Relaxed structures from a DFT study of interstitial H in amorphous In-Ga-Zn oxide (In:Ga:Zn = 3:2:1)

They can include metastable forms and reference structures, such as a clean host or a free molecule. Learned potentials proposed many of the starting structures, and made any amorphous part.

A periodic cell (Ga24HIn36O102Zn12, charge +1), relaxed in HSE06:
175
Lattice="13.0773 0 0 0 13.0773 0 0 0 13.0773" pbc="T T T"
In 1.554 0.625 0.02
O 7.262 1.149 0.054
In 1.067 3.923 0.277
In 10.593 9.39 0.569
O 0.829 10.492 0.591
Ga 11.78 1.305 0.717
In 8.696 12.813 0.846
In 8.942 5.152 0.948
O 12.633 8.179 0.93
O 2.971 4.81 1.009
O 3.136 9.071 1.184
O 2.789 12.435 1.198
O 1.909 2.23 1.304
O 7.633 11.143 1.359
O 13.069 0.19 1.493
O 4.889 1.472 1.487
Zn 7.723 8.505 1.581
Ga 1.279 8.791 1.625
In 6.782 2.432 1.707
O 5.409 4.08 1.843
O 0.194 4.61 2.039
O 11.321 2.439 2.107
O 10.442 5.879 2.146
O 10.954 10.853 2.08
In 12.401 6.482 2.229
O 7.802 6.593 2.173
In 3.582 2.946 2.316
O 8.476 3.58 2.278
In 12.932 11.359 2.313
O 6.077 9.254 2.379
Zn 4.244 12.907 2.368
O 1.408 7.069 2.461
O 9.541 8.652 2.473
O 8.995 0.668 2.618
Ga 2.703 5.793 2.579
Ga 4.322 8.696 2.59
In 6.041 5.809 2.753
O 4.272 6.846 2.848
Zn 1.29 0.859 2.946
Ga 9.669 2.334 2.879
Ga 12.571 3.374 3.151
O 0.78 9.688 3.184
Ga 6.806 10.864 3.16
O 5.834 12.457 3.331
Ga 10.024 10.103 3.527
O 3.159 1.015 3.594
O 2.942 4.346 3.807
In 9.526 6.865 3.785
O 6.693 2.22 3.853
O 0.621 2.272 4.004
O 8.569 11.107 3.997
O 3.685 9.475 4.129
O 0.649 12.29 4.11
O 11.812 7.032 4.225
Zn 9.249 13.002 4.404
Ga 6.263 0.631 4.632
O 11.703 3.961 4.614
O 6.265 5.046 4.62
Zn 12.82 8.691 4.614
Zn 2.039 10.541 4.596
O 9.451 2.28 4.691
In 7.861 3.716 4.89
O 11.179 9.763 4.897
O 6.282 10.374 5.021
Zn 1.791 3.351 5.09
O 9.195 5.357 5.227
Ga 3.261 0.484 5.326
O 8.748 8.207 5.403
O 10.887 13 5.401
Ga 4.89 9.339 5.535
Ga 12.711 12.761 5.549
O 7.679 0.006 5.703
O 5.696 7.653 5.749
In 4.771 5.738 5.792
O 4.947 0.941 5.871
In 11.081 2.345 5.947
In 11.826 5.556 5.862
O 1.063 9.417 5.902
O 2.921 11.863 5.851
Zn 7.782 10.987 5.987
O 2.945 6.45 6.103
O 2.477 1.791 6.429
Ga 7.336 7.902 6.537
O 12.758 1.272 6.564
In 10.307 8.953 6.622
O 0.94 3.799 6.801
O 0.222 6.594 6.816
Zn 2.376 8.132 6.789
O 8.02 3.291 6.981
O 3.899 9.473 7.124
O 12.657 11.702 7.081
O 9.339 10.815 7.156
O 10.953 3.944 7.272
O 4.934 4.268 7.302
Zn 1.722 5.452 7.271
O 10.757 6.937 7.268
In 7.952 1.132 7.428
In 9.338 5.294 7.434
Ga 0.481 10.136 7.523
Ga 0.945 2.128 7.571
In 4.205 2.115 7.58
Ga 3.502 11.412 7.557
O 10.021 1.246 7.671
O 7.623 6.462 7.709
In 10.757 12.352 7.652
O 7.151 9.279 7.757
O 11.892 9.246 8.035
Zn 6.647 3.603 8.239
O 5.241 11.337 8.244
O 6.1 1.622 8.314
Ga 12.526 7.436 8.252
O 1.21 8.501 8.393
O 3.651 0.149 8.573
O 1.904 11.069 8.578
O 7.675 12.688 8.926
O 2.454 5.877 8.962
In 5.428 9.389 9.004
Ga 5.613 12.947 9.033
In 8.382 10.638 9.144
In 10.34 2.722 9.171
In 4.332 5.084 9.214
O 0.892 1.406 9.285
O 3.601 3.087 9.299
Ga 6.985 6.573 9.424
O 5.278 7.239 9.42
O 9.639 4.819 9.52
O 10.441 11.571 9.594
O 6.473 4.769 9.733
O 9.529 8.987 9.819
O 12.504 6.659 9.94
Zn 11.273 9.802 9.929
In 2.04 12.792 9.947
O 8.418 2.495 10.111
O 12.11 3.387 10.05
In 1.977 9.336 10.107
O 11.037 0.962 10.408
O 6.879 10.004 10.483
O 4.015 9.337 10.601
Ga 12.697 1.735 10.735
O 5.83 0.193 10.803
In 1.586 5.581 10.755
O 13 9.544 10.838
In 7.784 0.778 10.931
In 11.361 5.12 10.898
Ga 3.276 2.64 11.015
O 7.896 6.753 10.987
In 8.173 4.395 11.08
O 3.869 5.461 11.276
Ga 9.033 8.137 11.34
Ga 10.541 12.469 11.343
O 1.781 3.6 11.425
In 4.152 7.492 11.427
O 2.093 11.073 11.368
O 2.993 0.843 11.545
O 1.927 7.617 11.492
O 0.331 12.883 11.472
O 8.627 12.133 11.761
In 12.81 7.684 11.919
Ga 0.147 11.04 12.008
O 4.747 2.796 12.083
O 0.003 5.546 12.242
O 10.691 7.855 12.176
O 11.321 10.974 12.236
O 9.91 4.66 12.278
In 6.982 10.718 12.409
H 6.376 6.909 12.54
In 5.039 0.702 12.616
O 12.896 2.172 12.602
O 7.179 4.503 12.903
In 5.007 4.685 12.894
O 8.415 9.076 12.863
O 10.427 0.437 13.029
O 5.502 6.948 12.963
O 5.147 11.597 12.95
In 3.242 10.807 13.074

A periodic cell (Ga24HIn36O102Zn12, charge +1), relaxed in r2SCAN:
175
Lattice="13.0773 0 0 0 13.0773 0 0 0 13.0773" pbc="T T T"
In 1.58 0.627 0.027
O 7.27 1.101 0.056
In 1.069 3.913 0.291
O 5.298 6.75 0.485
In 10.559 9.388 0.533
O 0.898 10.464 0.532
Ga 11.781 1.287 0.703
In 8.944 5.134 0.903
O 12.571 8.221 0.888
In 8.708 12.765 0.865
O 2.918 4.81 1.058
O 3.184 8.925 1.058
O 2.785 12.406 1.229
O 1.883 2.212 1.36
O 7.635 11.081 1.362
O 13.073 0.181 1.484
O 4.879 1.462 1.474
Zn 7.674 8.49 1.487
Ga 1.253 8.77 1.547
In 6.782 2.469 1.662
O 5.38 4.055 1.842
O 10.936 10.896 2.038
O 11.329 2.443 2.082
O 0.214 4.606 2.075
O 10.437 5.822 2.141
In 12.37 6.481 2.129
O 7.841 6.605 2.129
In 3.59 2.953 2.338
O 8.492 3.59 2.304
In 12.94 11.345 2.267
O 1.366 7.07 2.386
O 9.517 8.688 2.412
O 6.055 9.204 2.385
Zn 4.26 12.896 2.367
In 5.938 5.945 2.497
O 9.027 0.64 2.63
Ga 2.626 5.764 2.64
Ga 4.297 8.631 2.604
Ga 9.678 2.317 2.866
Zn 1.31 0.842 2.954
Ga 12.588 3.344 3.146
O 4.143 6.829 3.14
O 0.821 9.688 3.118
Ga 6.796 10.845 3.152
O 5.873 12.478 3.29
Ga 10.023 10.119 3.489
O 3.176 1.019 3.599
In 9.42 6.913 3.688
O 6.7 2.242 3.835
O 2.857 4.31 3.872
O 8.565 11.102 3.997
O 0.531 2.169 4.072
O 11.787 7.182 4.081
O 3.679 9.557 4.066
O 0.697 12.244 4.093
O 6.364 5.193 4.438
Zn 9.275 12.962 4.407
Ga 6.297 0.644 4.606
Zn 12.836 8.772 4.56
Zn 2.044 10.586 4.568
O 9.489 2.34 4.686
O 11.818 3.967 4.658
In 7.887 3.798 4.78
O 11.195 9.838 4.866
O 6.255 10.435 5.009
Zn 1.691 3.326 5.142
O 9.384 5.381 5.205
Ga 3.305 0.502 5.337
O 8.739 8.24 5.349
O 10.958 13.072 5.335
Ga 4.874 9.365 5.496
Ga 12.773 12.715 5.542
In 4.763 5.765 5.588
In 11.708 5.754 5.618
O 7.715 0.019 5.688
O 5.69 7.695 5.676
O 4.996 0.943 5.878
In 11.191 2.248 5.852
O 1.086 9.414 5.869
O 2.916 11.888 5.858
Zn 7.769 10.977 5.997
O 2.93 6.412 6.098
O 2.501 1.836 6.409
Ga 7.313 7.935 6.499
In 10.309 8.979 6.583
O 12.81 1.179 6.653
O 0.185 6.536 6.741
Zn 2.401 8.107 6.746
O 8.103 3.393 6.934
O 0.846 3.745 6.925
O 3.87 9.477 7.07
O 9.37 10.854 7.116
O 12.66 11.641 7.052
O 4.936 4.329 7.2
Zn 1.704 5.417 7.238
O 10.754 6.935 7.237
O 11.129 3.857 7.304
In 7.956 1.18 7.405
In 9.368 5.286 7.421
Ga 0.519 10.099 7.524
Ga 3.507 11.368 7.541
O 10.039 1.263 7.635
Ga 1.018 2.056 7.626
In 4.245 2.211 7.555
H 12.055 4.019 7.583
O 7.686 6.481 7.618
O 7.142 9.353 7.69
In 10.797 12.367 7.66
O 11.916 9.211 7.994
Zn 6.633 3.717 8.097
Ga 12.545 7.397 8.205
O 6.134 1.687 8.31
O 1.246 8.456 8.373
O 5.151 11.271 8.411
O 3.685 0.211 8.526
O 1.931 11.031 8.574
O 2.374 5.904 8.949
O 7.647 12.685 8.885
O 5.323 7.215 9.013
Ga 5.605 12.965 9.004
In 5.414 9.306 9.092
In 8.373 10.632 9.095
In 4.328 5.269 9.171
O 0.977 1.365 9.334
In 10.327 2.6 9.263
O 3.622 3.205 9.272
Ga 6.993 6.58 9.324
O 9.688 4.723 9.448
O 10.444 11.553 9.584
O 6.477 4.778 9.672
O 9.544 8.973 9.751
O 12.492 6.638 9.901
Zn 11.29 9.774 9.871
In 2.128 12.747 9.948
O 12.158 3.33 9.99
O 8.415 2.454 10.133
In 2.068 9.217 10.122
O 11.098 0.901 10.399
O 6.917 9.935 10.472
Ga 12.76 1.693 10.735
O 5.815 0.152 10.792
In 1.657 5.596 10.808
O 4.068 9.094 10.83
O 13.026 9.533 10.762
In 11.392 5.07 10.868
O 7.963 6.694 10.852
In 7.768 0.742 10.951
Ga 3.325 2.661 10.969
In 8.154 4.403 11.028
O 3.908 5.651 11.292
Ga 9.004 8.126 11.271
O 2.156 11.026 11.308
Ga 10.545 12.423 11.344
O 1.831 3.601 11.446
O 3.03 0.857 11.544
O 0.38 12.855 11.481
O 1.823 7.625 11.659
O 8.636 12.081 11.756
In 12.736 7.675 11.872
Ga 0.183 11.005 11.946
O 4.796 2.818 12.04
O 10.643 7.816 12.143
O 9.917 4.612 12.225
O 13.06 5.518 12.248
In 3.931 7.554 12.245
O 11.357 10.947 12.222
In 6.969 10.692 12.388
In 5.048 0.71 12.611
O 12.909 2.162 12.592
O 8.409 9.067 12.807
O 7.219 4.37 12.908
In 5.061 4.714 12.853
O 10.422 0.426 13.008
O 5.158 11.592 12.974
In 3.253 10.802 13.06

A periodic cell (Ga24HIn36O102Zn12, charge +1), relaxed in HSE06:
175
Lattice="13.0773 0 0 0 13.0773 0 0 0 13.0773" pbc="T T T"
In 1.584 0.622 0.026
O 7.253 1.123 0.072
In 1.06 3.906 0.288
O 5.281 6.748 0.484
In 10.565 9.391 0.534
O 0.889 10.466 0.533
Ga 11.787 1.282 0.706
In 8.949 5.13 0.897
O 12.587 8.2 0.875
In 8.691 12.803 0.859
O 3.182 8.941 1.048
O 2.896 4.805 1.065
O 2.804 12.407 1.197
O 1.876 2.207 1.345
O 7.633 11.123 1.351
O 0.002 0.174 1.482
O 4.866 1.467 1.485
Zn 7.668 8.461 1.489
Ga 1.253 8.768 1.543
In 6.761 2.455 1.693
O 5.383 4.053 1.819
O 0.158 4.606 2.031
O 10.968 10.849 2.046
O 11.325 2.433 2.085
O 10.422 5.851 2.131
In 12.362 6.488 2.131
O 7.821 6.585 2.149
O 8.489 3.566 2.248
In 3.568 2.974 2.3
In 12.951 11.344 2.264
O 1.362 7.067 2.388
O 9.506 8.678 2.415
O 6.055 9.226 2.358
Zn 4.24 12.915 2.388
In 5.926 5.922 2.513
O 9.038 0.638 2.63
Ga 2.63 5.773 2.636
Ga 4.305 8.637 2.584
Ga 9.668 2.319 2.856
Zn 1.29 0.853 2.963
Ga 12.567 3.362 3.14
O 4.148 6.839 3.112
O 0.831 9.693 3.111
Ga 6.798 10.854 3.139
O 5.862 12.477 3.305
Ga 10.021 10.103 3.485
O 3.151 1.013 3.61
In 9.41 6.906 3.688
O 6.736 2.234 3.842
O 2.836 4.302 3.84
O 8.573 11.102 3.98
O 0.517 2.194 4.055
O 11.796 7.176 4.078
O 3.695 9.555 4.053
O 0.669 12.243 4.096
O 6.329 5.155 4.447
Zn 9.276 12.961 4.4
Zn 12.837 8.784 4.545
Ga 6.295 0.646 4.612
Zn 2.056 10.576 4.58
O 9.505 2.37 4.673
O 11.831 3.987 4.668
In 7.882 3.796 4.805
O 11.185 9.82 4.865
O 6.273 10.413 4.994
Zn 1.688 3.32 5.137
O 9.363 5.38 5.196
Ga 3.306 0.508 5.347
O 8.745 8.236 5.361
O 10.941 13.075 5.356
Ga 4.886 9.357 5.482
Ga 12.752 12.71 5.546
In 4.788 5.769 5.643
In 11.724 5.77 5.615
O 7.714 0.023 5.687
O 5.706 7.69 5.684
In 11.187 2.254 5.848
O 4.994 0.965 5.869
O 1.078 9.417 5.876
O 2.927 11.893 5.862
Zn 7.783 10.982 5.972
O 2.951 6.402 6.123
O 2.51 1.834 6.428
Ga 7.322 7.943 6.513
O 12.81 1.189 6.626
In 10.312 8.975 6.579
Zn 2.398 8.106 6.749
O 0.185 6.529 6.762
O 8.101 3.384 6.935
O 0.86 3.738 6.929
O 3.868 9.479 7.037
O 9.366 10.838 7.118
O 12.642 11.644 7.06
O 4.941 4.329 7.226
O 10.755 6.929 7.211
O 11.128 3.841 7.298
Zn 1.705 5.414 7.262
In 7.952 1.164 7.406
In 9.378 5.279 7.41
Ga 0.513 10.104 7.527
Ga 3.497 11.341 7.54
Ga 1.012 2.046 7.618
In 4.244 2.201 7.577
H 12.054 4.002 7.56
O 7.708 6.481 7.615
O 10.025 1.247 7.652
O 7.135 9.343 7.717
In 10.778 12.355 7.657
O 11.912 9.208 7.99
Zn 6.635 3.694 8.114
Ga 12.541 7.403 8.209
O 6.14 1.677 8.296
O 1.244 8.466 8.383
O 3.695 0.212 8.536
O 5.108 11.247 8.463
O 1.922 11.038 8.572
O 7.618 12.672 8.879
O 2.385 5.875 8.975
O 5.34 7.213 9.017
Ga 5.598 12.949 9.015
In 5.429 9.299 9.13
In 8.366 10.63 9.094
In 4.343 5.267 9.183
O 0.972 1.349 9.324
In 10.324 2.58 9.269
O 3.667 3.201 9.299
Ga 7.008 6.577 9.312
O 9.701 4.704 9.427
O 10.426 11.562 9.579
O 6.499 4.783 9.672
O 9.537 8.996 9.766
O 12.437 6.662 9.9
Zn 11.286 9.787 9.876
In 2.139 12.748 9.95
O 12.146 3.306 9.988
In 2.057 9.214 10.133
O 8.435 2.458 10.168
O 11.099 0.892 10.413
O 6.92 9.959 10.488
Ga 12.762 1.674 10.733
O 5.802 0.215 10.79
In 11.412 5.053 10.843
In 1.699 5.587 10.836
O 7.987 6.711 10.826
O 4.055 9.064 10.822
O 13.027 9.531 10.775
In 7.746 0.765 10.96
Ga 3.34 2.661 10.988
In 8.187 4.43 11.013
O 3.93 5.65 11.297
Ga 9.009 8.14 11.279
O 2.166 11.018 11.303
Ga 10.531 12.425 11.348
O 3.03 0.858 11.548
O 1.849 3.6 11.461
O 0.401 12.847 11.484
O 1.825 7.614 11.656
O 8.622 12.121 11.757
In 12.733 7.663 11.862
Ga 0.181 11.005 11.951
O 4.788 2.821 12.08
O 10.651 7.862 12.147
O 9.934 4.667 12.21
O 13.075 5.511 12.205
In 3.93 7.548 12.243
O 11.352 10.953 12.213
In 6.986 10.703 12.4
In 5.04 0.71 12.624
O 12.909 2.149 12.586
In 5.108 4.724 12.835
O 8.402 9.07 12.817
O 7.24 4.434 12.869
O 5.162 11.592 12.927
O 10.425 0.416 13.024
In 3.264 10.807 13.046

A periodic cell (Ga24HIn36O102Zn12, charge +1), relaxed in r2SCAN:
175
Lattice="13.0773 0 0 0 13.0773 0 0 0 13.0773" pbc="T T T"
In 1.572 0.633 0.006
O 7.28 1.137 0.027
O 5.498 6.902 0.246
In 1.084 3.93 0.283
O 0.9 10.451 0.538
In 10.568 9.39 0.556
Ga 11.798 1.298 0.698
In 8.73 12.794 0.829
In 8.938 5.158 0.927
O 12.573 8.202 0.926
O 2.983 4.853 0.988
O 3.213 8.897 0.993
O 2.767 12.405 1.23
O 1.932 2.229 1.318
O 7.657 11.124 1.357
O 0.01 0.181 1.476
O 4.894 1.445 1.466
Zn 7.737 8.517 1.579
Ga 1.26 8.765 1.552
In 6.809 2.383 1.728
O 5.416 4.043 1.837
O 11.341 2.436 2.086
O 0.255 4.601 2.081
O 10.452 5.848 2.134
O 10.949 10.902 2.053
In 12.399 6.464 2.207
O 7.833 6.611 2.173
O 8.469 3.604 2.302
In 12.953 11.342 2.282
In 3.618 2.92 2.352
O 1.408 7.068 2.391
O 6.083 9.252 2.361
Zn 4.26 12.873 2.351
O 9.56 8.669 2.458
O 8.938 0.714 2.588
Ga 2.685 5.773 2.592
Ga 4.34 8.668 2.56
In 6.033 5.83 2.678
Zn 1.331 0.832 2.934
Ga 9.689 2.358 2.865
O 4.239 6.839 2.905
O 0.823 9.667 3.13
Ga 6.821 10.874 3.146
Ga 12.608 3.337 3.15
O 5.863 12.478 3.296
Ga 10.046 10.128 3.513
O 3.199 1.01 3.597
O 2.924 4.33 3.81
In 9.526 6.868 3.769
O 6.644 2.229 3.868
O 0.624 2.21 4.028
O 3.69 9.528 4.044
O 8.587 11.129 3.986
O 0.695 12.262 4.089
O 11.834 7.032 4.208
Zn 9.25 13.032 4.382
Ga 6.266 0.622 4.638
O 11.699 3.931 4.584
O 6.293 5.084 4.57
Zn 12.847 8.679 4.585
Zn 2.042 10.568 4.566
O 9.436 2.263 4.676
In 7.862 3.734 4.854
O 11.225 9.783 4.864
O 6.278 10.423 5
Zn 1.79 3.345 5.09
O 9.248 5.346 5.205
Ga 3.283 0.495 5.344
O 10.927 13.038 5.331
O 8.761 8.235 5.37
Ga 4.889 9.36 5.483
Ga 12.748 12.759 5.523
O 7.696 0 5.695
O 5.728 7.691 5.665
In 11.862 5.532 5.839
In 4.815 5.773 5.783
O 2.921 11.869 5.844
O 4.974 0.917 5.91
In 11.094 2.306 5.919
O 1.081 9.414 5.865
Zn 7.802 10.976 5.975
O 2.951 6.435 6.064
O 2.489 1.828 6.415
Ga 7.343 7.935 6.518
O 12.775 1.242 6.598
In 10.341 8.944 6.59
Zn 2.382 8.112 6.744
O 0.904 3.814 6.783
O 0.266 6.601 6.776
O 8.017 3.308 6.965
O 3.875 9.471 7.049
O 12.675 11.679 7.042
O 9.376 10.818 7.118
O 10.979 3.912 7.262
O 4.939 4.304 7.296
Zn 1.756 5.437 7.254
O 10.798 6.921 7.253
In 7.934 1.149 7.423
In 9.364 5.274 7.405
Ga 0.506 10.12 7.505
Ga 3.503 11.361 7.536
O 10.016 1.233 7.642
Ga 0.955 2.145 7.572
In 4.219 2.177 7.586
O 7.688 6.478 7.649
In 10.785 12.355 7.636
O 7.14 9.335 7.718
O 11.922 9.232 8.012
Zn 6.636 3.644 8.211
Ga 12.551 7.411 8.226
O 6.1 1.642 8.359
O 1.246 8.481 8.373
O 5.147 11.256 8.406
O 3.668 0.188 8.542
O 1.916 11.045 8.562
O 7.645 12.658 8.888
O 2.412 5.922 8.961
O 5.317 7.2 9.041
Ga 5.59 12.934 9.029
In 10.364 2.717 9.142
In 5.42 9.297 9.091
In 8.376 10.619 9.099
In 4.338 5.239 9.245
O 0.935 1.425 9.289
O 3.588 3.194 9.284
Ga 6.998 6.578 9.353
O 9.652 4.821 9.507
O 10.453 11.556 9.578
O 6.474 4.781 9.724
O 9.546 8.967 9.771
O 12.534 6.635 9.925
Zn 11.286 9.786 9.883
In 2.063 12.778 9.912
O 12.147 3.387 10.032
O 8.43 2.482 10.07
In 2.034 9.265 10.104
O 11.066 0.948 10.37
O 6.92 9.926 10.494
Ga 12.719 1.732 10.718
In 1.55 5.591 10.749
O 5.855 0.098 10.813
O 4.041 9.138 10.79
O 13.01 9.533 10.784
In 7.801 0.762 10.903
In 11.349 5.104 10.898
O 7.86 6.759 10.948
Ga 3.286 2.638 10.967
In 8.16 4.393 11.052
O 3.909 5.645 11.346
Ga 8.987 8.15 11.298
O 2.128 11.052 11.306
Ga 10.564 12.453 11.316
O 1.824 3.626 11.436
O 3.014 0.839 11.524
O 0.349 12.864 11.453
O 1.794 7.623 11.619
O 8.65 12.105 11.742
In 12.724 7.684 11.907
O 4.786 2.786 12.008
Ga 0.169 11.016 11.955
In 3.852 7.581 12.145
O 10.631 7.813 12.159
O 11.347 10.962 12.231
O 9.904 4.591 12.272
O 13.042 5.526 12.269
In 6.978 10.716 12.399
In 5.067 0.707 12.596
O 12.93 2.164 12.588
H 6.298 6.919 12.765
O 7.173 4.519 12.889
In 5.008 4.645 12.877
O 8.408 9.073 12.852
O 10.447 0.442 12.992
In 3.243 10.816 13.041
O 5.154 11.595 13.004

A periodic cell (Ga24HIn36O102Zn12, charge +1), relaxed in HSE06:
175
Lattice="13.0773 0 0 0 13.0773 0 0 0 13.0773" pbc="T T T"
In 1.569 0.628 0.003
O 7.264 1.158 0.041
O 5.504 6.939 0.176
In 1.071 3.922 0.274
O 0.889 10.456 0.542
In 10.569 9.392 0.557
Ga 11.799 1.292 0.703
In 8.708 12.833 0.823
In 8.937 5.156 0.932
O 12.59 8.184 0.916
O 2.973 4.837 0.983
O 3.212 8.92 0.982
O 2.784 12.413 1.203
O 1.918 2.226 1.298
O 7.65 11.165 1.345
O 0.012 0.171 1.474
O 4.885 1.462 1.474
Ga 1.262 8.764 1.548
Zn 7.727 8.476 1.58
In 6.786 2.411 1.719
O 5.41 4.061 1.834
O 0.206 4.603 2.039
O 11.339 2.429 2.089
O 10.44 5.872 2.131
O 10.979 10.848 2.062
O 8.481 3.572 2.246
In 12.393 6.47 2.206
O 7.811 6.581 2.2
In 3.59 2.937 2.312
O 6.087 9.268 2.336
In 12.96 11.338 2.282
O 1.412 7.064 2.385
Zn 4.248 12.899 2.365
Ga 4.351 8.672 2.534
O 9.546 8.652 2.461
O 9.001 0.68 2.599
Ga 2.696 5.78 2.574
In 6.03 5.802 2.742
Zn 1.309 0.837 2.944
Ga 9.682 2.345 2.861
O 4.256 6.842 2.85
Ga 12.589 3.355 3.143
O 0.834 9.671 3.125
Ga 6.825 10.879 3.133
O 5.853 12.472 3.309
Ga 10.043 10.102 3.51
O 3.176 1.01 3.6
O 6.699 2.217 3.85
O 2.904 4.326 3.772
In 9.527 6.856 3.777
O 0.621 2.239 4.003
O 3.706 9.511 4.031
O 8.592 11.114 3.974
O 0.662 12.262 4.093
O 11.844 7.023 4.206
Zn 9.26 13.012 4.386
Ga 6.272 0.627 4.63
O 11.721 3.949 4.602
O 6.255 5.032 4.61
Zn 12.849 8.688 4.573
Zn 2.058 10.552 4.576
O 9.457 2.286 4.672
In 7.859 3.717 4.887
O 11.214 9.763 4.865
O 6.293 10.399 4.986
Zn 1.791 3.341 5.081
O 9.208 5.343 5.202
Ga 3.292 0.501 5.345
O 8.774 8.225 5.387
O 10.909 13.022 5.372
Ga 4.901 9.349 5.469
Ga 12.728 12.751 5.533
O 7.694 0 5.69
O 5.749 7.683 5.672
In 11.885 5.541 5.845
O 2.937 11.873 5.84
O 4.977 0.952 5.886
In 11.091 2.321 5.927
In 4.847 5.783 5.863
O 1.075 9.416 5.872
Zn 7.812 10.974 5.955
O 2.98 6.431 6.096
O 2.501 1.818 6.43
Ga 7.356 7.939 6.532
O 12.775 1.256 6.565
In 10.348 8.943 6.59
O 0.935 3.804 6.789
O 0.273 6.59 6.799
Zn 2.383 8.114 6.751
O 8.014 3.284 6.976
O 3.878 9.473 7.02
O 9.37 10.804 7.123
O 12.662 11.686 7.059
O 10.807 6.919 7.233
O 10.974 3.916 7.258
O 4.946 4.3 7.334
Zn 1.768 5.433 7.273
In 7.933 1.129 7.419
In 9.378 5.28 7.4
Ga 0.501 10.126 7.508
Ga 3.499 11.343 7.533
Ga 0.954 2.132 7.561
In 4.216 2.166 7.605
In 10.767 12.346 7.637
O 10.007 1.227 7.657
O 7.707 6.477 7.652
O 7.138 9.325 7.739
O 11.919 9.229 8.013
Zn 6.639 3.614 8.239
Ga 12.553 7.418 8.232
O 6.102 1.621 8.337
O 1.242 8.491 8.381
O 5.123 11.241 8.432
O 3.671 0.183 8.547
O 1.912 11.052 8.56
O 7.629 12.651 8.889
O 2.424 5.89 8.987
O 5.332 7.195 9.043
Ga 5.582 12.923 9.035
In 10.346 2.706 9.149
In 5.434 9.293 9.11
In 8.37 10.618 9.101
O 0.926 1.41 9.278
O 3.635 3.18 9.314
In 4.351 5.23 9.268
Ga 7.01 6.572 9.349
O 9.654 4.807 9.496
O 10.434 11.563 9.575
O 6.491 4.782 9.732
O 9.535 8.985 9.787
O 12.504 6.649 9.925
Zn 11.278 9.797 9.889
In 2.071 12.78 9.916
O 12.121 3.364 10.031
O 8.437 2.489 10.108
In 2.018 9.273 10.107
O 11.061 0.937 10.381
O 6.916 9.954 10.505
Ga 12.711 1.716 10.713
O 4.023 9.119 10.748
O 5.838 0.17 10.804
In 1.574 5.594 10.771
O 13.008 9.534 10.797
In 7.783 0.772 10.902
In 11.36 5.092 10.874
O 7.87 6.775 10.936
Ga 3.29 2.643 10.992
In 8.175 4.413 11.055
Ga 8.989 8.161 11.308
O 2.136 11.046 11.307
Ga 10.548 12.454 11.323
O 1.824 3.63 11.44
O 3.912 5.646 11.353
O 3.008 0.844 11.529
O 0.367 12.856 11.454
O 1.796 7.623 11.613
O 8.634 12.137 11.745
In 12.722 7.677 11.9
Ga 0.164 11.017 11.962
O 4.762 2.799 12.061
In 3.854 7.591 12.11
O 13.048 5.523 12.236
O 10.641 7.86 12.162
O 11.342 10.967 12.224
O 9.905 4.663 12.26
In 6.991 10.721 12.411
In 5.06 0.712 12.606
O 12.922 2.151 12.581
H 6.29 6.945 12.684
O 7.179 4.544 12.879
In 5.025 4.669 12.88
O 8.401 9.074 12.863
O 10.446 0.433 13.006
In 3.249 10.828 13.034
O 5.154 11.599 12.953
